Relaxed structures from a DFT study of interstitial B at the 1/2⟨110⟩ edge dislocation in Ir (Fm-3m)

They can include metastable forms and reference structures, such as a clean host or a free molecule. Learned potentials proposed many of the starting structures, and made any amorphous part.

The defect in the dipole's cell (BIr744), relaxed in PBEsol with the first 500 atoms held:
745
Lattice="42.242 0 0 0.0701 26.5451 2.3458 0 0 9.383" pbc="T T T"
Ir 19.674 1.133 0.743
Ir 2.668 1.22 0.73
Ir 16.853 1.278 0.72
Ir 5.489 1.352 0.706
Ir 8.315 1.439 0.677
Ir 11.181 1.449 0.669
Ir 14.026 1.4 0.69
Ir 28.224 7.383 0.734
Ir 30.926 7.353 0.733
Ir 33.63 7.372 0.733
Ir 36.332 7.435 0.734
Ir 25.526 7.457 0.736
Ir 39.026 7.532 0.736
Ir 22.84 7.565 0.741
Ir 41.702 7.654 0.747
Ir 39.303 0.955 0.769
Ir 42.103 1.085 0.75
Ir 20.177 7.7 0.76
Ir 2.107 7.796 0.775
Ir 17.555 7.863 0.803
Ir 4.707 7.96 0.83
Ir 7.276 8.044 0.896
Ir 9.841 8.022 0.949
Ir 12.414 8.031 0.931
Ir 14.977 8.009 0.867
Ir 6.8 3.602 1.431
Ir 9.733 3.622 1.377
Ir 12.665 3.618 1.392
Ir 37.836 3.08 1.538
Ir 21.181 3.238 1.515
Ir 40.616 3.198 1.523
Ir 1.162 3.329 1.503
Ir 18.383 3.382 1.49
Ir 3.962 3.468 1.474
Ir 15.565 3.534 1.456
Ir 26.924 9.634 1.507
Ir 32.273 9.576 1.502
Ir 34.949 9.616 1.505
Ir 24.257 9.728 1.515
Ir 37.622 9.698 1.511
Ir 40.283 9.813 1.522
Ir 0.686 9.95 1.541
Ir 21.604 9.854 1.529
Ir 40.096 16.521 1.542
Ir 35.063 2.984 1.55
Ir 18.97 10.005 1.554
Ir 3.313 10.1 1.57
Ir 5.931 10.223 1.606
Ir 13.737 10.248 1.623
Ir 16.351 10.158 1.589
Ir 8.541 10.271 1.633
Ir 11.137 10.272 1.638
Ir 0.492 16.664 1.564
Ir 3.149 16.787 1.577
Ir 16.514 16.827 1.579
Ir 5.818 16.881 1.584
Ir 8.494 16.936 1.588
Ir 11.169 16.945 1.59
Ir 13.844 16.908 1.586
Ir 8.284 5.759 2.011
Ir 11.192 5.761 1.983
Ir 14.15 5.728 2.069
Ir 17.116 5.632 2.23
Ir 5.264 5.703 2.182
Ir 30.916 5.138 2.314
Ir 25.435 5.249 2.306
Ir 28.178 5.171 2.312
Ir 33.652 5.159 2.313
Ir 36.393 5.227 2.308
Ir 39.138 5.327 2.3
Ir 22.684 5.359 2.296
Ir 41.892 5.447 2.288
Ir 19.923 5.49 2.277
Ir 2.424 5.579 2.26
Ir 36.253 11.873 2.282
Ir 38.904 11.98 2.296
Ir 41.544 12.115 2.315
Ir 20.355 12.164 2.323
Ir 1.937 12.261 2.339
Ir 41.312 18.822 2.337
Ir 40.864 25.39 2.347
Ir 1.424 25.523 2.329
Ir 4.221 25.648 2.309
Ir 18.241 25.573 2.321
Ir 7.017 25.749 2.291
Ir 15.44 25.696 2.301
Ir 9.823 25.798 2.282
Ir 12.638 25.779 2.285
Ir 17.726 12.317 2.352
Ir 4.569 12.395 2.368
Ir 15.094 12.433 2.383
Ir 7.204 12.476 2.398
Ir 9.835 12.503 2.415
Ir 12.462 12.49 2.409
Ir 1.739 18.95 2.353
Ir 17.926 18.993 2.353
Ir 4.428 19.056 2.357
Ir 7.128 19.131 2.358
Ir 15.235 19.091 2.356
Ir 9.832 19.166 2.358
Ir 12.534 19.152 2.358
Ir 6.901 1.404 3.036
Ir 12.611 1.437 3.022
Ir 9.741 1.451 3.015
Ir 37.904 0.892 3.124
Ir 40.702 1.019 3.105
Ir 21.08 1.062 3.099
Ir 1.263 1.153 3.086
Ir 18.266 1.205 3.077
Ir 4.078 1.289 3.065
Ir 15.44 1.345 3.052
Ir 26.874 7.415 3.08
Ir 29.575 7.362 3.079
Ir 32.278 7.357 3.079
Ir 34.981 7.399 3.079
Ir 24.181 7.507 3.083
Ir 37.68 7.48 3.08
Ir 21.505 7.63 3.094
Ir 40.367 7.59 3.086
Ir 0.788 7.722 3.104
Ir 18.86 7.777 3.123
Ir 3.413 7.877 3.145
Ir 40.161 14.284 3.102
Ir 0.554 14.429 3.126
Ir 19.109 14.479 3.132
Ir 3.196 14.561 3.144
Ir 16.465 14.604 3.149
Ir 0.226 21.094 3.146
Ir 2.979 21.211 3.135
Ir 5.723 21.307 3.128
Ir 13.938 21.339 3.125
Ir 16.682 21.254 3.132
Ir 8.463 21.368 3.123
Ir 11.2 21.38 3.123
Ir 16.264 7.949 3.179
Ir 5.994 8.019 3.209
Ir 13.695 8.034 3.247
Ir 5.849 14.661 3.157
Ir 8.505 14.715 3.168
Ir 11.159 14.723 3.171
Ir 13.813 14.687 3.163
Ir 8.557 8.041 3.273
Ir 11.129 8.018 3.297
Ir 8.262 3.624 3.741
Ir 11.193 3.619 3.722
Ir 19.783 3.308 3.849
Ir 2.56 3.398 3.836
Ir 5.374 3.54 3.803
Ir 16.979 3.456 3.82
Ir 14.134 3.597 3.773
Ir 33.611 9.59 3.849
Ir 36.449 3.028 3.89
Ir 39.225 3.137 3.877
Ir 22.576 3.172 3.871
Ir 42.009 3.262 3.859
Ir 25.59 9.676 3.856
Ir 36.286 9.652 3.853
Ir 22.928 9.787 3.867
Ir 38.954 9.752 3.861
Ir 20.285 9.927 3.886
Ir 41.608 9.879 3.876
Ir 2.001 10.024 3.9
Ir 17.659 10.085 3.916
Ir 4.623 10.17 3.934
Ir 41.413 16.594 3.9
Ir 1.818 16.728 3.917
Ir 4.482 16.838 3.927
Ir 17.845 16.773 3.92
Ir 7.156 16.914 3.933
Ir 9.832 16.946 3.935
Ir 12.507 16.933 3.934
Ir 15.18 16.873 3.929
Ir 40.962 23.214 3.93
Ir 1.507 23.342 3.911
Ir 18.154 23.39 3.906
Ir 4.286 23.459 3.897
Ir 7.058 23.548 3.886
Ir 15.374 23.501 3.892
Ir 9.83 23.593 3.882
Ir 12.601 23.575 3.884
Ir 15.043 10.213 3.953
Ir 7.238 10.257 3.968
Ir 9.84 10.274 3.984
Ir 12.435 10.265 3.979
Ir 9.744 5.763 4.33
Ir 6.777 5.737 4.43
Ir 12.648 5.752 4.35
Ir 15.676 5.691 4.517
Ir 24.061 5.301 4.647
Ir 37.765 5.274 4.65
Ir 21.305 5.423 4.634
Ir 40.514 5.385 4.641
Ir 1.031 5.513 4.623
Ir 3.833 5.646 4.58
Ir 18.526 5.561 4.604
Ir 37.58 11.921 4.634
Ir 5.619 25.703 4.646
Ir 14.04 25.745 4.637
Ir 8.418 25.781 4.63
Ir 11.232 25.798 4.628
Ir 29.547 5.148 4.66
Ir 32.284 5.142 4.66
Ir 26.807 5.205 4.655
Ir 35.022 5.188 4.657
Ir 40.225 12.045 4.651
Ir 21.671 12.089 4.657
Ir 0.62 12.187 4.672
Ir 19.04 12.241 4.683
Ir 3.253 12.332 4.699
Ir 5.886 12.443 4.729
Ir 16.41 12.382 4.713
Ir 13.778 12.468 4.744
Ir 0.401 18.888 4.692
Ir 3.081 19.006 4.701
Ir 16.582 19.046 4.701
Ir 5.777 19.098 4.703
Ir 13.885 19.127 4.703
Ir 8.48 19.154 4.704
Ir 11.183 19.165 4.704
Ir 39.46 25.323 4.703
Ir 19.644 25.504 4.677
Ir 42.266 25.457 4.684
Ir 2.823 25.587 4.665
Ir 16.84 25.638 4.656
Ir 8.52 12.495 4.755
Ir 11.148 12.501 4.761
Ir 19.675 1.132 5.434
Ir 42.103 1.085 5.442
Ir 2.668 1.22 5.422
Ir 16.853 1.279 5.411
Ir 5.489 1.353 5.398
Ir 8.315 1.439 5.369
Ir 11.181 1.449 5.36
Ir 14.027 1.4 5.381
Ir 28.224 7.383 5.425
Ir 30.926 7.353 5.424
Ir 33.63 7.372 5.425
Ir 36.332 7.435 5.425
Ir 25.526 7.457 5.427
Ir 39.026 7.532 5.428
Ir 22.84 7.565 5.433
Ir 41.702 7.653 5.439
Ir 38.845 14.211 5.434
Ir 39.303 0.955 5.46
Ir 20.177 7.7 5.451
Ir 2.107 7.796 5.467
Ir 17.555 7.863 5.494
Ir 4.706 7.96 5.521
Ir 41.478 14.357 5.46
Ir 1.874 14.498 5.481
Ir 17.789 14.546 5.487
Ir 4.521 14.617 5.497
Ir 7.177 14.694 5.509
Ir 9.832 14.725 5.517
Ir 12.485 14.711 5.514
Ir 15.139 14.652 5.502
Ir 41.089 21.03 5.501
Ir 1.604 21.155 5.486
Ir 18.057 21.2 5.483
Ir 4.352 21.263 5.477
Ir 7.094 21.343 5.471
Ir 15.309 21.3 5.474
Ir 9.832 21.38 5.468
Ir 12.568 21.366 5.469
Ir 7.276 8.044 5.588
Ir 9.841 8.022 5.641
Ir 12.414 8.031 5.622
Ir 14.977 8.009 5.559
Ir 15.564 3.534 6.148
Ir 6.8 3.602 6.122
Ir 9.733 3.622 6.068
Ir 12.665 3.618 6.084
Ir 35.063 2.984 6.241
Ir 37.836 3.08 6.229
Ir 21.181 3.238 6.207
Ir 40.616 3.198 6.214
Ir 1.162 3.329 6.194
Ir 18.384 3.381 6.181
Ir 3.962 3.468 6.166
Ir 26.924 9.634 6.198
Ir 32.273 9.576 6.193
Ir 34.949 9.616 6.197
Ir 24.257 9.728 6.206
Ir 37.622 9.698 6.203
Ir 40.283 9.813 6.213
Ir 0.686 9.95 6.232
Ir 21.604 9.854 6.221
Ir 18.97 10.005 6.245
Ir 40.096 16.521 6.234
Ir 2.897 23.403 6.249
Ir 16.763 23.449 6.244
Ir 5.673 23.508 6.236
Ir 13.988 23.544 6.232
Ir 8.444 23.577 6.229
Ir 11.215 23.592 6.228
Ir 3.313 10.1 6.262
Ir 5.931 10.223 6.298
Ir 13.737 10.248 6.314
Ir 16.351 10.158 6.28
Ir 8.541 10.271 6.324
Ir 11.137 10.272 6.33
Ir 0.492 16.664 6.256
Ir 3.149 16.787 6.269
Ir 16.514 16.827 6.271
Ir 5.818 16.881 6.276
Ir 8.494 16.936 6.28
Ir 11.169 16.945 6.281
Ir 13.844 16.908 6.277
Ir 0.115 23.28 6.266
Ir 8.284 5.759 6.702
Ir 11.192 5.761 6.675
Ir 14.15 5.728 6.76
Ir 17.116 5.632 6.922
Ir 5.264 5.703 6.873
Ir 30.916 5.138 7.006
Ir 25.435 5.249 6.998
Ir 28.178 5.17 7.004
Ir 33.652 5.159 7.005
Ir 36.393 5.227 7
Ir 39.138 5.327 6.992
Ir 22.684 5.359 6.987
Ir 41.892 5.447 6.98
Ir 19.923 5.49 6.968
Ir 2.424 5.579 6.952
Ir 36.253 11.873 6.973
Ir 38.904 11.98 6.988
Ir 41.544 12.115 7.006
Ir 20.355 12.164 7.015
Ir 1.936 12.261 7.031
Ir 17.726 12.317 7.043
Ir 41.312 18.822 7.029
Ir 1.739 18.95 7.044
Ir 17.926 18.993 7.044
Ir 4.428 19.056 7.048
Ir 7.128 19.131 7.049
Ir 15.235 19.091 7.048
Ir 9.832 19.166 7.05
Ir 12.534 19.152 7.049
Ir 40.864 25.39 7.039
Ir 1.424 25.523 7.02
Ir 4.221 25.648 7.001
Ir 18.241 25.573 7.013
Ir 7.017 25.749 6.983
Ir 15.441 25.696 6.992
Ir 9.823 25.798 6.973
Ir 12.638 25.779 6.977
Ir 4.569 12.395 7.059
Ir 15.094 12.433 7.075
Ir 7.204 12.476 7.089
Ir 9.835 12.503 7.106
Ir 12.462 12.49 7.101
Ir 15.44 1.345 7.743
Ir 6.901 1.405 7.728
Ir 12.611 1.437 7.714
Ir 9.741 1.451 7.706
Ir 37.904 0.892 7.816
Ir 40.702 1.019 7.797
Ir 21.08 1.062 7.791
Ir 1.264 1.153 7.778
Ir 18.266 1.205 7.769
Ir 4.078 1.289 7.756
Ir 26.874 7.415 7.772
Ir 29.575 7.362 7.77
Ir 32.278 7.357 7.77
Ir 34.981 7.399 7.771
Ir 24.181 7.507 7.775
Ir 37.68 7.48 7.772
Ir 21.505 7.63 7.786
Ir 40.367 7.59 7.777
Ir 0.788 7.722 7.796
Ir 18.86 7.777 7.815
Ir 3.413 7.877 7.837
Ir 40.161 14.284 7.794
Ir 0.554 14.429 7.817
Ir 19.109 14.479 7.824
Ir 3.196 14.561 7.835
Ir 16.465 14.604 7.841
Ir 5.849 14.661 7.849
Ir 0.226 21.094 7.838
Ir 2.979 21.211 7.827
Ir 5.723 21.307 7.819
Ir 13.938 21.339 7.817
Ir 16.682 21.254 7.824
Ir 8.463 21.368 7.815
Ir 11.2 21.38 7.814
Ir 16.264 7.949 7.87
Ir 5.994 8.019 7.9
Ir 13.695 8.034 7.938
Ir 8.505 14.715 7.86
Ir 11.159 14.723 7.863
Ir 13.813 14.687 7.855
Ir 8.558 8.041 7.964
Ir 11.129 8.018 7.988
Ir 8.262 3.625 8.433
Ir 11.194 3.619 8.413
Ir 19.783 3.308 8.541
Ir 2.56 3.398 8.527
Ir 5.374 3.54 8.494
Ir 16.979 3.456 8.511
Ir 14.134 3.597 8.465
Ir 33.611 9.59 8.54
Ir 25.59 9.676 8.547
Ir 36.286 9.652 8.545
Ir 36.449 3.028 8.582
Ir 39.225 3.137 8.568
Ir 22.576 3.172 8.562
Ir 42.009 3.262 8.551
Ir 22.928 9.787 8.558
Ir 38.954 9.752 8.553
Ir 20.285 9.927 8.577
Ir 41.608 9.879 8.567
Ir 2.001 10.024 8.591
Ir 17.659 10.085 8.608
Ir 4.623 10.17 8.625
Ir 15.043 10.213 8.644
Ir 41.413 16.594 8.592
Ir 1.818 16.728 8.609
Ir 4.482 16.838 8.619
Ir 17.845 16.773 8.612
Ir 7.156 16.914 8.624
Ir 9.832 16.946 8.627
Ir 12.507 16.933 8.625
Ir 15.18 16.873 8.62
Ir 40.962 23.214 8.622
Ir 1.507 23.342 8.603
Ir 18.154 23.39 8.598
Ir 4.286 23.459 8.588
Ir 7.058 23.548 8.577
Ir 15.374 23.501 8.583
Ir 9.83 23.593 8.574
Ir 12.601 23.575 8.575
Ir 7.238 10.257 8.659
Ir 9.84 10.274 8.675
Ir 12.435 10.265 8.671
Ir 9.744 5.764 9.022
Ir 12.648 5.752 9.041
Ir 6.776 5.737 9.122
Ir 15.676 5.691 9.209
Ir 26.807 5.205 9.347
Ir 35.022 5.188 9.348
Ir 24.061 5.301 9.339
Ir 37.765 5.274 9.342
Ir 21.305 5.423 9.326
Ir 40.515 5.385 9.332
Ir 1.031 5.513 9.315
Ir 3.833 5.646 9.271
Ir 18.526 5.561 9.295
Ir 37.58 11.921 9.326
Ir 40.225 12.045 9.342
Ir 21.671 12.089 9.349
Ir 16.84 25.638 9.348
Ir 5.619 25.703 9.337
Ir 14.04 25.745 9.329
Ir 8.418 25.781 9.322
Ir 11.232 25.798 9.319
Ir 29.547 5.148 9.351
Ir 32.284 5.142 9.352
Ir 0.62 12.187 9.363
Ir 19.04 12.241 9.374
Ir 3.253 12.332 9.39
Ir 5.886 12.443 9.421
Ir 16.41 12.382 9.404
Ir 8.52 12.495 9.446
Ir 13.777 12.468 9.436
Ir 0.401 18.888 9.384
Ir 3.081 19.006 9.393
Ir 16.582 19.046 9.392
Ir 5.777 19.098 9.395
Ir 13.885 19.127 9.395
Ir 8.48 19.154 9.395
Ir 11.183 19.165 9.395
Ir 39.46 25.323 9.395
Ir 19.644 25.504 9.369
Ir 42.266 25.457 9.375
Ir 2.823 25.587 9.356
Ir 11.148 12.501 9.452
Ir 38.845 14.211 10.126
Ir 41.478 14.357 10.152
Ir 1.874 14.498 10.172
Ir 17.789 14.546 10.179
Ir 4.521 14.617 10.188
Ir 7.177 14.694 10.201
Ir 9.832 14.725 10.209
Ir 12.485 14.711 10.206
Ir 15.139 14.652 10.194
Ir 41.089 21.03 10.192
Ir 1.604 21.155 10.178
Ir 18.057 21.2 10.175
Ir 4.352 21.263 10.168
Ir 7.094 21.343 10.162
Ir 15.309 21.3 10.166
Ir 9.832 21.38 10.16
Ir 12.568 21.366 10.161
Ir 2.897 23.403 10.941
Ir 16.763 23.449 10.936
Ir 5.673 23.508 10.928
Ir 13.988 23.544 10.924
Ir 8.444 23.577 10.92
Ir 11.215 23.592 10.92
Ir 0.115 23.28 10.957
Ir 28.105 0.711 0.76
Ir 30.897 0.654 0.768
Ir 33.712 0.743 0.784
Ir 25.289 0.86 0.758
Ir 36.516 0.85 0.78
Ir 22.479 1.003 0.754
Ir 29.526 2.906 1.538
Ir 32.28 2.91 1.539
Ir 26.764 2.985 1.529
Ir 23.973 3.111 1.525
Ir 29.597 9.574 1.507
Ir 29.654 16.203 1.509
Ir 32.238 16.213 1.495
Ir 27.051 16.287 1.513
Ir 34.85 16.263 1.509
Ir 24.436 16.422 1.536
Ir 37.467 16.382 1.528
Ir 21.814 16.57 1.555
Ir 19.172 16.708 1.57
Ir 30.958 18.52 2.236
Ir 28.284 11.81 2.285
Ir 30.94 11.779 2.28
Ir 33.597 11.803 2.283
Ir 25.632 11.901 2.293
Ir 22.989 12.019 2.306
Ir 28.414 18.418 2.263
Ir 33.5 18.421 2.252
Ir 36.065 18.535 2.286
Ir 25.856 18.585 2.289
Ir 23.241 18.726 2.326
Ir 38.666 18.678 2.321
Ir 20.595 18.865 2.345
Ir 29.553 24.926 2.339
Ir 26.666 25.147 2.341
Ir 23.83 25.312 2.338
Ir 21.032 25.445 2.334
Ir 32.435 25.042 2.38
Ir 35.278 25.162 2.375
Ir 38.082 25.272 2.364
Ir 29.502 0.655 3.112
Ir 32.297 0.681 3.122
Ir 26.704 0.777 3.103
Ir 35.122 0.801 3.129
Ir 23.883 0.934 3.101
Ir 29.63 13.995 3.053
Ir 32.259 13.998 3.051
Ir 34.894 14.044 3.067
Ir 27 14.068 3.073
Ir 24.37 14.192 3.096
Ir 37.527 14.152 3.085
Ir 21.741 14.331 3.113
Ir 24.838 20.878 3.127
Ir 22.121 21.01 3.13
Ir 19.401 21.138 3.135
Ir 27.558 20.693 3.159
Ir 36.976 20.843 3.195
Ir 39.731 20.964 3.159
Ir 34.177 20.745 3.266
Ir 31.165 20.746 3.607
Ir 30.941 16.214 3.839
Ir 33.544 16.225 3.844
Ir 28.148 2.936 3.878
Ir 30.901 2.895 3.886
Ir 33.663 2.938 3.887
Ir 25.372 3.044 3.872
Ir 28.259 9.597 3.854
Ir 30.934 9.565 3.852
Ir 28.357 16.247 3.853
Ir 36.156 16.32 3.864
Ir 25.744 16.351 3.868
Ir 23.126 16.495 3.892
Ir 38.776 16.453 3.883
Ir 20.495 16.64 3.909
Ir 29.303 22.666 3.902
Ir 26.469 22.98 3.931
Ir 23.675 23.136 3.913
Ir 38.202 23.091 3.945
Ir 20.91 23.266 3.91
Ir 32.671 22.858 3.999
Ir 35.441 22.977 3.966
Ir 26.957 11.85 4.635
Ir 29.611 11.791 4.625
Ir 32.27 11.782 4.625
Ir 34.928 11.83 4.629
Ir 24.309 11.956 4.645
Ir 32.221 18.408 4.587
Ir 27.131 18.487 4.622
Ir 29.682 18.531 4.586
Ir 34.775 18.475 4.61
Ir 37.359 18.607 4.653
Ir 24.548 18.657 4.655
Ir 39.983 18.75 4.678
Ir 21.92 18.796 4.682
Ir 19.263 18.93 4.695
Ir 30.942 24.924 4.693
Ir 28.126 25.032 4.678
Ir 33.881 25.111 4.728
Ir 25.237 25.235 4.687
Ir 36.683 25.217 4.714
Ir 22.43 25.378 4.681
Ir 25.291 0.859 5.447
Ir 22.48 1.002 5.445
Ir 28.313 14.027 5.406
Ir 30.946 13.985 5.392
Ir 33.577 14.011 5.404
Ir 25.684 14.126 5.431
Ir 36.211 14.095 5.422
Ir 26.175 20.785 5.442
Ir 30.9 0.649 5.464
Ir 28.104 0.707 5.453
Ir 33.714 0.744 5.475
Ir 36.518 0.852 5.473
Ir 23.055 14.258 5.45
Ir 20.425 14.405 5.469
Ir 23.471 20.943 5.476
Ir 38.36 20.903 5.516
Ir 20.769 21.076 5.478
Ir 35.586 20.8 5.574
Ir 32.813 20.705 5.684
Ir 29.533 20.785 5.907
Ir 29.526 2.905 6.229
Ir 32.281 2.909 6.231
Ir 26.764 2.985 6.22
Ir 23.974 3.111 6.216
Ir 29.597 9.575 6.199
Ir 29.651 16.205 6.185
Ir 32.244 16.204 6.185
Ir 27.049 16.288 6.206
Ir 34.85 16.265 6.2
Ir 24.437 16.429 6.227
Ir 37.466 16.383 6.22
Ir 21.813 16.57 6.246
Ir 27.856 22.849 6.237
Ir 19.172 16.708 6.262
Ir 31.252 22.785 6.335
Ir 34.048 22.933 6.331
Ir 36.827 23.036 6.303
Ir 25.064 23.06 6.264
Ir 22.296 23.204 6.26
Ir 39.596 23.153 6.282
Ir 19.527 23.331 6.254
Ir 28.423 18.425 6.942
Ir 30.947 18.428 6.91
Ir 33.497 18.427 6.948
Ir 28.283 11.811 6.977
Ir 30.94 11.78 6.971
Ir 33.597 11.803 6.974
Ir 25.633 11.903 6.986
Ir 22.99 12.02 6.997
Ir 36.065 18.539 6.979
Ir 25.859 18.599 6.984
Ir 23.24 18.729 7.018
Ir 38.667 18.679 7.013
Ir 20.594 18.865 7.036
Ir 29.563 24.91 7.034
Ir 26.674 25.136 7.024
Ir 23.831 25.31 7.03
Ir 21.032 25.445 7.025
Ir 32.433 25.039 7.066
Ir 35.284 25.166 7.069
Ir 38.083 25.273 7.055
Ir 29.63 14 7.742
Ir 32.26 13.996 7.743
Ir 29.501 0.652 7.803
Ir 32.298 0.681 7.816
Ir 26.701 0.781 7.796
Ir 35.121 0.8 7.821
Ir 23.882 0.935 7.792
Ir 34.894 14.044 7.759
Ir 27.002 14.073 7.767
Ir 24.371 14.195 7.787
Ir 37.527 14.152 7.776
Ir 21.741 14.332 7.805
Ir 27.501 20.724 7.776
Ir 24.804 20.87 7.833
Ir 22.104 21.011 7.821
Ir 19.4 21.139 7.827
Ir 37.002 20.842 7.881
Ir 39.737 20.964 7.851
Ir 34.235 20.738 7.956
Ir 31.283 20.752 8.065
Ir 28.259 9.597 8.545
Ir 30.934 9.566 8.543
Ir 30.938 16.212 8.531
Ir 33.546 16.224 8.538
Ir 28.356 16.254 8.546
Ir 28.148 2.937 8.568
Ir 30.902 2.896 8.576
Ir 33.666 2.941 8.579
Ir 25.37 3.047 8.564
Ir 36.157 16.319 8.556
Ir 25.743 16.353 8.56
Ir 23.125 16.496 8.583
Ir 38.777 16.453 8.574
Ir 20.495 16.64 8.601
Ir 26.452 22.981 8.62
Ir 23.678 23.138 8.607
Ir 38.205 23.093 8.637
Ir 20.911 23.268 8.603
B 29.334 20.539 8.666
Ir 29.374 22.73 8.676
Ir 32.681 22.859 8.686
Ir 35.449 22.979 8.664
Ir 29.611 11.792 9.318
Ir 32.269 11.783 9.317
Ir 34.927 11.833 9.321
Ir 26.958 11.852 9.327
Ir 24.309 11.955 9.336
Ir 32.225 18.399 9.274
Ir 27.127 18.491 9.308
Ir 29.687 18.534 9.312
Ir 34.778 18.474 9.303
Ir 37.361 18.605 9.345
Ir 24.546 18.655 9.348
Ir 39.984 18.749 9.37
Ir 21.918 18.796 9.373
Ir 19.262 18.929 9.388
Ir 30.956 24.911 9.393
Ir 28.111 25.029 9.369
Ir 33.873 25.111 9.419
Ir 25.243 25.238 9.378
Ir 36.685 25.218 9.408
Ir 22.429 25.379 9.373
Ir 28.315 14.033 10.099
Ir 30.947 13.987 10.083
Ir 33.576 14.013 10.097
Ir 25.683 14.124 10.121
Ir 36.211 14.094 10.113
Ir 23.055 14.258 10.142
Ir 20.425 14.406 10.16
Ir 26.191 20.789 10.159
Ir 23.471 20.945 10.171
Ir 38.357 20.903 10.209
Ir 20.771 21.078 10.173
Ir 35.584 20.796 10.269
Ir 32.748 20.694 10.362
Ir 29.526 20.798 10.793
Ir 19.525 23.331 10.946
Ir 27.819 22.848 10.956
Ir 34.025 22.918 11.017
Ir 36.823 23.035 10.995
Ir 25.066 23.065 10.96
Ir 22.296 23.206 10.952
Ir 39.595 23.153 10.974
Ir 31.249 22.766 11.089
